Relaxed structures: amorphous Zr41Si28Hf23Ta8 oxide

A learned potential made each cell by melting and quenching, and DFT then relaxed it at 0 K.

A cell of the glass, with its volume free (Hf8O67Si9Ta2Zr14), relaxed in r2SCAN+rVV10:
100
Lattice="11.2454 0 0 0 11.2454 0 0 0 11.2454" pbc="T T T"
O 0.412 1.325 0.035
Zr 10.16 3.117 0.018
O 0.468 7.342 0.032
O 5.176 3.031 0.068
O 5.797 5.658 0.354
Zr 4.5 7.355 0.496
Zr 7.752 5.687 0.654
O 1.264 10.069 0.737
O 3.432 4.561 1.026
O 8.376 9.271 1.059
Si 0.93 0.328 1.252
O 2.821 7.392 1.566
Hf 1.022 8.308 1.628
Ta 5.196 3.829 1.76
O 2.27 0.976 1.912
O 9.733 2.645 1.922
O 5.827 7.812 1.975
O 7.084 4.162 2.272
O 8.552 6.754 2.339
O 11.072 0.167 2.431
Si 8.657 8.426 2.366
O 0.534 6.338 2.512
Zr 2.358 5.425 2.573
O 10.225 8.53 2.819
O 4.727 2.386 2.867
O 4.586 5.191 3.125
Zr 8.401 2.914 3.238
O 7.352 1.314 3.268
O 1.814 3.662 3.257
Si 5.948 8.69 3.312
O 5.32 10.158 3.251
Zr 2.737 1.946 3.508
O 7.622 8.883 3.571
O 1.284 9.038 3.629
Hf 10.223 6.515 3.743
O 9.718 4.563 4.126
O 2.733 6.582 4.197
Hf 0.075 10.607 4.221
Zr 5.849 0.555 4.359
O 5.443 7.791 4.61
O 1.393 0.877 4.738
O 3.939 1.026 5.004
Hf 4.526 5.899 4.993
O 9.531 10.532 4.992
O 9.109 7.402 5.231
O 0.285 6.627 5.261
Zr 1.93 8.069 5.344
O 3.313 4.17 5.514
O 3.398 9.571 5.48
O 8.867 2.775 5.566
O 6.517 10.198 5.636
Si 9.946 4.03 5.677
Hf 8.367 9.178 5.774
O 6.511 1.722 5.877
O 0.247 3.582 5.916
O 0.922 9.972 6.081
O 5.882 5.159 6.235
Zr 2.612 0.057 6.282
O 3.635 7.19 6.461
Hf 5.077 8.987 6.484
Si 7.74 2.224 6.727
Ta 1.981 3.767 6.694
O 9.515 5.088 6.766
Zr 10.401 6.889 7.008
O 6.975 8.124 7.075
O 1.132 7.736 7.299
O 9.749 8.833 7.332
O 2.244 2.036 7.369
O 8.53 1.073 7.527
O 4.478 10.525 7.644
O 7.316 3.444 7.7
Si 6.187 4.613 7.732
O 2.005 5.172 7.864
Zr 0.434 9.547 8.28
O 2.025 10.919 8.255
Zr 2.866 6.994 8.418
O 4.901 7.915 8.42
O 10.935 0.303 8.469
O 4.829 4.142 8.482
Si 6.499 7.484 8.499
O 6.771 5.894 8.602
Si 9.45 0.871 8.858
O 10.775 6.421 8.919
O 2.275 8.701 9.287
Zr 1.53 1.384 9.449
O 9.849 2.318 9.47
Zr 3.699 10.175 9.509
O 7.171 8.245 9.72
O 2.169 3.215 9.823
O 8.628 11.107 9.822
O 10.632 9.195 9.877
O 3.548 6.172 10.129
Hf 3.842 4.125 10.238
O 3.099 0.615 10.323
Hf 8.77 9.211 10.389
Si 10.685 6.369 10.524
O 9.151 6.882 10.909
O 4.577 9.097 10.929
O 11.016 4.87 11.097
O 8.403 4.066 11.169

A cell of the glass, with its volume free (Hf7O68Si9Ta4Zr13), relaxed in r2SCAN+rVV10:
101
Lattice="10.8499 0 0 0 10.8499 0 0 0 10.8499" pbc="T T T"
O 2.64 1.008 0.081
O 0.696 7.495 0.113
O 9.627 5.07 0.232
O 6.847 9.949 0.265
O 6.371 2.568 0.364
O 9.284 0.519 0.461
O 3.231 8.753 0.527
Si 1.685 8.404 0.979
O 5.924 7.444 1.168
O 1.159 9.931 1.211
O 6.923 4.98 1.282
O 3.921 5.539 1.259
O 8.782 7.307 1.277
Si 7.01 3.367 1.635
Zr 3.16 10.727 1.772
O 8.459 2.768 1.924
O 0.38 1.435 1.976
O 1.205 5.293 2.045
O 2.493 3.193 2.08
Zr 10.241 6.186 2.101
Hf 6.667 9.299 2.067
Si 2.718 4.808 2.152
O 4.943 10.292 2.165
Zr 9.074 0.925 2.417
O 1.971 7.643 2.388
O 8.681 9.673 2.492
Zr 5.503 5.901 2.59
Si 1.474 2.213 2.897
O 6.076 3.387 2.986
O 7.116 0.644 3.091
O 9.084 5.123 3.286
O 2.589 1.112 3.397
O 4.467 7.657 3.545
O 3.595 5.053 3.56
O 7.107 7.861 3.596
O 10.458 7.508 3.729
Si 2.869 7.989 3.686
O 2.807 9.61 3.733
O 0.596 2.691 4.176
O 9.824 0.192 4.285
Zr 9.114 8.855 4.281
Zr 6.536 1.903 4.507
O 5.791 5.793 4.657
O 4.883 0.812 4.91
O 8.692 2.542 4.879
O 2.244 7.353 4.99
Zr 9.201 4.658 5.167
Hf 5.88 7.779 5.183
Zr 3.194 0.037 5.269
Ta 4.212 4.571 5.41
Ta 10.514 1.515 5.461
O 0.234 5.223 5.473
O 7.26 9.42 5.47
O 5.432 3.269 5.692
O 2.628 3.669 5.801
O 10.552 9.111 5.829
O 9.012 6.875 5.854
Hf 0.467 7.184 5.863
O 1.287 0.606 5.985
O 4.378 9.031 6.086
O 7.24 1.056 6.407
O 7.776 4.321 6.649
O 10.343 3.231 6.663
Si 7.274 10.349 6.806
O 4.479 5.532 6.991
O 6.645 7.169 6.992
O 9.772 0.907 7.14
Hf 1.249 4.215 7.154
O 1.703 6.127 7.213
O 3.551 0.038 7.555
Zr 8.398 2.548 7.562
Ta 8.467 7.462 7.745
Si 4.527 9.532 7.664
O 8.509 9.63 7.661
Zr 0.18 9.961 7.702
O 6.052 10.061 7.805
Zr 6.269 5.181 7.872
O 10.363 7.539 7.924
O 1.677 8.705 8.004
O 2.557 2.984 8.367
O 6.421 3.274 8.603
O 8.258 5.835 8.655
O 1.259 0.592 8.829
O 4.391 8.536 8.886
Ta 3.009 1.35 9.018
O 0.41 4.911 9.026
Hf 1.278 6.943 9.025
O 7.536 1.131 9.14
O 9.106 3.333 9.183
O 4.87 1.35 9.493
O 8.023 8.103 9.579
O 10.339 9.968 9.616
Si 6.293 2.062 9.69
O 5.923 6.041 9.679
O 2.952 6.294 9.745
Zr 8.3 10.181 9.876
Si 10.317 3.986 10.034
Hf 4.451 7.267 10.416
O 0.308 2.707 10.53
Zr 7.843 6.329 10.743
Hf 0.406 0.701 10.78

A cell of the glass, with its volume free (Hf8O69Si10Ta2Zr14), relaxed in r2SCAN+rVV10:
103
Lattice="11.0155 0 0 0 11.0155 0 0 0 11.0155" pbc="T T T"
O 5.272 5.768 0.237
O 3.222 4.097 0.541
O 8.394 9.871 0.465
O 9.623 6.497 0.58
O 5.791 3.279 0.887
Si 8.574 5.265 0.879
O 2.515 7.962 0.852
O 9.299 3.81 1.034
Si 4.729 4.488 1.033
O 10.826 9.427 1.178
O 3.557 1.235 1.307
O 1.208 5.582 1.312
O 9.723 0.948 1.391
O 0.763 2.876 1.411
Zr 0.248 7.481 1.434
O 6.183 8.329 1.409
Si 9.541 10.347 1.526
O 7.472 5.738 1.921
Zr 2.065 3.961 2.338
Si 2.787 8.516 2.362
Hf 10.123 2.534 2.515
O 2.61 10.072 2.511
O 4.579 5.023 2.588
Zr 5.943 6.797 2.714
O 9.972 7.261 2.929
O 8.957 10.027 3.024
O 4.029 7.79 3.138
Hf 3.406 0.714 3.215
O 1.539 7.797 3.171
O 3.358 2.785 3.483
O 8.612 3.525 3.455
O 5.036 10.864 3.719
O 0.761 3.167 3.979
O 10.103 1.256 4.127
O 5.981 2.807 4.101
O 2.156 5.242 4.063
Si 7.289 3.722 4.3
O 6.516 5.194 4.412
O 6.417 7.844 4.375
Hf 4.476 4.092 4.596
Zr 10.109 7.327 4.818
Hf 8.882 10.794 4.814
Hf 2.646 7.145 4.891
O 2.168 0.477 5.004
O 10.897 5.398 5.119
Zr 5.397 9.517 5.08
Si 1.161 4.311 5.175
O 4.418 6.088 5.36
O 3.397 8.959 5.493
Zr 0.533 1.541 5.633
O 7.065 10.724 5.554
O 8.544 6.359 5.665
O 0.856 7.841 5.706
O 9.52 9.117 5.763
O 7.849 3.489 5.854
O 2.637 3.836 5.936
Hf 6.445 6.591 6.167
O 10.141 0.342 6.426
O 0.176 3.417 6.372
O 5.192 3.779 6.62
Zr 9.501 4.74 6.639
O 2.261 6.276 6.781
Zr 2.737 10.419 6.849
O 6.338 8.486 6.871
O 4.696 10.663 6.902
Si 10.011 9.762 7.302
O 1.776 1.289 7.423
O 0.678 9.752 7.413
Ta 6.838 3.269 7.566
Zr 3.474 4.931 7.578
O 6.671 1.486 7.679
O 7.501 5.473 7.708
O 10.62 5.933 7.745
Hf 6.713 10.439 7.701
O 5.123 6.113 7.842
Zr 1.032 7.669 7.811
O 8.644 10.289 8.029
O 8.789 3.362 8.168
O 10.042 8.256 8.182
O 2.754 8.804 8.286
O 2.209 3.596 8.847
Si 1.596 2.035 8.88
O 5.918 3.755 9.293
O 2.894 6.163 9.324
O 0.062 2.012 9.385
Zr 6.305 6.034 9.485
Zr 9.681 6.594 9.475
O 6.344 10.261 9.641
O 7.819 7.564 9.802
O 2.481 1.137 9.875
O 10.67 4.662 9.908
O 5.38 7.869 9.868
Hf 9.487 2.995 10.034
O 0.603 7.126 10.033
Zr 3.48 8.266 10.07
O 5.038 1.444 10.188
O 8.075 5.07 10.317
O 7.681 2.118 10.385
Zr 1.561 5.082 10.382
Si 6.151 2.553 10.49
O 3.827 10.114 10.68
Si 3.721 0.712 10.821
Ta 6.93 8.943 10.792

A cell of the glass, with its volume free (Hf8O67Si9Ta2Zr14), relaxed in r2SCAN+rVV10:
100
Lattice="10.9037 0 0 0 10.9037 0 0 0 10.9037" pbc="T T T"
O 5.234 4.121 0.103
O 2.314 10.218 0.093
O 7.689 5.047 0.225
O 10.249 4.751 0.547
O 6.712 8.639 0.747
O 9.25 10.887 0.696
Si 9.633 1.548 0.992
O 1.883 6.182 1.001
Zr 2.001 8.278 1.037
Zr 4.392 10.862 0.996
O 3.076 1.361 1.319
O 5.596 1.656 1.283
Hf 3.88 3.103 1.372
O 8.414 2.458 1.639
O 9.13 6.745 1.613
O 3.779 9.043 1.72
O 0.251 8.589 1.767
O 10.771 1.54 2.117
O 1.79 3.756 2.066
Zr 8.751 4.746 2.096
Si 6.784 8.859 2.323
O 5.729 10.084 2.711
Zr 6.721 2.178 2.905
O 6.863 4.216 2.928
O 4.018 4.876 2.906
Zr 1.996 5.676 3.015
O 8.207 9.057 3.027
O 2.572 7.542 3.097
O 6.049 7.515 3.065
Zr 9.876 7.891 3.161
O 4.588 2.496 3.444
Zr 0.811 2.606 3.437
O 10.033 3.907 3.389
Zr 4.264 8.573 3.671
O 1.798 0.937 3.925
O 8.419 5.993 3.91
O 0.224 6.264 3.888
Si 4.088 3.826 4.224
Hf 6.345 5.801 4.266
O 0.333 9.465 4.342
O 7.724 1.491 4.428
O 2.497 3.863 4.695
Si 1.577 10.521 4.756
O 4.404 6.812 4.943
O 2.968 9.673 4.92
O 5.261 4.344 5.18
Hf 9.795 5.029 5.153
O 9.234 8.226 5.333
O 5.497 9.217 5.327
O 0.1 3.216 5.502
O 8.261 4.065 5.954
O 6.884 6.755 6.015
Zr 7.313 8.957 6.179
Ta 10.335 9.584 6.153
O 0.884 10.898 6.198
Zr 8.346 2.083 6.272
O 2.366 5.861 6.398
Si 3.827 6.56 6.44
O 8.716 10.539 6.424
O 3.855 0.814 6.563
Hf 1.348 4.102 6.76
O 10.902 5.629 6.782
Hf 4.159 9.81 6.79
O 6.735 1.741 7.243
O 3.345 7.934 7.199
O 4.811 5.731 7.422
O 0.154 8.508 7.453
O 3.041 3.353 7.576
O 9.643 1.927 7.85
O 5.94 9.891 7.754
Ta 6.818 6.24 7.943
O 7.69 8.096 7.916
Zr 1.316 6.976 8.058
Hf 3.078 1.433 8.22
O 2.718 10.256 8.401
O 0.479 3.753 8.718
O 8.457 5.771 8.688
O 1.196 1.369 8.829
O 6.277 4.484 8.835
Si 10.747 2.24 8.965
Zr 6.493 1.109 9.064
Zr 4.13 4.323 9.06
O 2.533 5.615 9.088
O 4.648 2.088 9.234
O 5.9 7.116 9.351
O 8.108 10.591 9.359
O 0.127 6.312 9.585
Si 1.624 9.871 9.575
O 10.893 10.164 9.596
O 1.755 8.229 9.723
Zr 6.716 8.927 9.67
O 7.338 2.541 10.119
Si 9.403 10.016 10.227
O 5.412 10.512 10.165
O 8.963 8.437 10.278
Si 6.739 4.008 10.351
Hf 9.26 6.379 10.448
O 10.206 2.157 10.493
O 2.82 3.58 10.542
Hf 1.157 4.763 10.568

A cell of the glass, with its volume free (Hf7O68Si9Ta4Zr13), relaxed in r2SCAN+rVV10:
101
Lattice="10.9984 0 0 0 10.9984 0 0 0 10.9984" pbc="T T T"
O 4.698 4.001 0.113
O 4.409 1.352 0.236
Si 0.642 3.696 0.218
Zr 7.9 9.629 0.192
O 8.849 0.5 0.275
O 7.323 4.579 0.426
O 4.961 8.274 0.627
Hf 4.818 10.465 0.688
O 1.992 2.952 0.756
Hf 8.741 5.857 0.899
O 10.416 7.353 0.856
O 7.477 7.497 0.868
Ta 10.601 0.05 1.113
Si 5.876 4.428 1.123
O 0.254 4.959 1.17
O 5.489 5.916 1.63
Si 5.965 7.441 1.6
O 9.48 9.49 1.595
O 6.557 10.023 1.684
O 0.798 9.718 1.854
Si 10.855 8.365 2.115
O 10.948 1.551 2.16
O 5.988 3.375 2.338
O 1.275 7.323 2.562
O 9.01 5.234 2.789
O 4.334 10.848 2.752
O 2.439 1.628 3.046
O 6.106 8.006 3.116
Zr 0.091 5.398 3.264
O 6.696 1.028 3.351
Si 0.9 1.974 3.417
O 3.818 7.126 3.55
O 10.105 7.88 3.492
O 0.7 3.553 3.623
Si 6.187 2.491 3.668
Zr 6.336 10.111 3.736
Si 3.69 0.955 3.754
Si 2.275 7.384 3.893
O 4.654 2.224 4.305
O 6.01 5.393 4.256
O 8.183 10.007 4.279
O 0.507 0.922 4.555
O 1.574 6.069 4.632
O 7.224 3.136 4.734
Zr 8.02 5.098 4.722
Ta 5.351 7.015 4.825
O 2.129 8.658 4.879
O 7.691 7.11 4.997
O 10.126 5.326 5.075
Zr 9.09 8.531 5.142
O 3.535 0.278 5.226
O 5.167 9.036 5.343
O 3.839 6.506 5.988
O 9.276 1.777 6.086
O 10.574 7.616 6.301
Zr 3.266 9.473 6.318
Zr 10.904 0.646 6.382
Hf 0.589 5.867 6.425
O 6.225 1.03 6.495
O 2.261 2.254 6.493
Zr 4.236 1.762 6.68
O 5.239 3.642 6.741
O 8.068 4.543 6.676
O 9.93 9.938 6.741
Hf 7.676 2.457 6.828
O 6.031 6.506 6.822
O 7.488 8.936 6.919
O 1.634 10.53 7.175
O 10.861 4.171 7.341
O 2.314 5.003 7.284
Ta 4.269 5.179 7.36
Si 6.916 7.578 7.669
O 4.374 10.966 7.777
Hf 1.531 3.121 8.079
O 3.067 8.575 8.136
Zr 6.441 10.479 8.07
O 10.996 1.629 8.201
O 8.314 6.887 8.195
Hf 9.992 8.43 8.161
Hf 9.245 4.979 8.29
O 7.897 0.827 8.364
O 10.923 6.462 8.371
O 3.668 3.319 8.624
O 8.508 3.177 8.748
O 5.939 8.327 8.751
O 4.564 5.973 8.989
Zr 1.883 10.387 9.177
O 2.292 1.49 9.402
O 0.542 8.69 9.396
O 8.701 9.306 9.422
Zr 9.459 1.543 9.532
Zr 4.02 7.804 9.745
O 1.23 4.41 9.843
O 9.621 5.464 10.216
O 6.231 10.512 10.18
Zr 0.634 6.56 10.316
O 0.277 0.121 10.389
Ta 3.429 2.71 10.512
O 3.331 9.808 10.46
O 2.492 6.897 10.608
O 10.401 2.767 10.83

A cell of the glass, with its volume free (Hf8O69Si10Ta2Zr14), relaxed in r2SCAN+rVV10:
103
Lattice="10.8102 0 0 0 10.8102 0 0 0 10.8102" pbc="T T T"
O 7.22 5.046 0.057
O 5.449 9.584 0.13
O 5.08 6.992 0.229
Zr 2.054 10.3 0.227
O 8.938 1.034 0.264
O 6.272 1.679 0.303
O 3.067 8.464 0.256
O 0.833 1.339 0.404
O 0.004 9.764 0.467
O 3.824 2.971 0.644
Zr 7.828 3.062 0.646
Zr 7.02 10.717 0.809
Si 10.32 0.488 0.877
Si 3.143 4.392 0.921
Si 0.113 4.825 0.874
Si 4.619 8.445 0.895
O 9.662 3.843 0.998
O 1.557 4.035 1.278
Zr 9.161 8.089 1.361
O 2.97 0.496 1.615
Zr 6.11 5.803 1.616
O 6.192 3.786 1.964
O 3.869 5.394 2.032
O 0.008 6.037 1.996
O 7.591 7.103 2.019
Zr 4.956 2.053 2.08
O 8.355 9.892 2.217
O 5.655 0.072 2.277
Hf 1.571 2.037 2.288
O 7.679 1.811 2.439
O 10.628 0.566 2.493
O 4.718 8.342 2.515
O 3.245 2.936 3.06
O 10.216 8.401 3.171
O 0.304 3.14 3.297
O 5.99 6.082 3.765
Hf 9.541 10.227 3.834
Si 7.735 1.713 4.019
Zr 3.859 6.089 4.046
Hf 10.751 6.58 3.956
Hf 5.142 9.998 3.955
O 4.747 1.3 4.191
O 3.178 9.801 4.207
O 1.781 1.337 4.347
O 8.674 6.503 4.406
O 7.124 0.258 4.541
O 1.883 6.466 4.515
Si 7.126 6.991 4.517
O 9.253 1.483 4.573
O 6.98 2.982 4.715
O 6.534 8.508 4.676
O 0.534 10.16 4.888
O 3.999 4.493 5.007
O 10.373 4.834 4.956
Hf 3.426 2.567 5.075
Si 2.116 10.616 5.08
Zr 0.063 2.784 5.162
O 3.991 7.298 5.773
O 8.96 9.694 5.801
O 0.018 7.613 5.974
O 7.071 6.607 6.142
O 2.971 0.706 6.279
Si 6.612 2.96 6.291
O 1.726 3.281 6.267
O 5.289 9.962 6.337
Zr 8.996 5.379 6.362
Hf 1.954 7.084 6.574
O 2.081 9.33 6.586
Hf 7.281 10.537 6.563
O 5.022 2.704 6.662
O 9.476 3.317 6.736
Zr 10.747 9.622 6.843
O 7.403 1.699 6.944
O 7.165 4.318 6.914
Zr 5.596 7.805 6.902
O 10.549 0.814 7.076
O 0.313 5.515 7.388
Ta 3.626 10.387 7.739
O 2.905 5.699 7.752
O 7.167 8.902 7.922
Ta 9.393 2.062 8.187
Zr 1.604 4.045 8.247
O 4.13 8.609 8.248
Si 4.641 2.484 8.338
O 8.689 5.997 8.272
O 5.469 6.427 8.446
O 8.432 0.116 8.452
O 4.874 0.86 8.451
O 3.102 2.784 8.548
O 9.776 8.697 8.473
O 1.547 7.625 8.642
O 0.139 2.722 8.889
Zr 6.908 5.027 8.9
O 5.599 3.523 9.047
Hf 10.518 6.725 8.999
Si 8.364 9.36 8.957
O 2.391 10.649 9.103
O 8.229 3.095 9.328
Zr 3.538 6.866 9.386
O 0.475 5.176 10.103
O 3.072 5.203 10.337
O 8.082 9.184 10.513
O 9.585 6.999 10.664
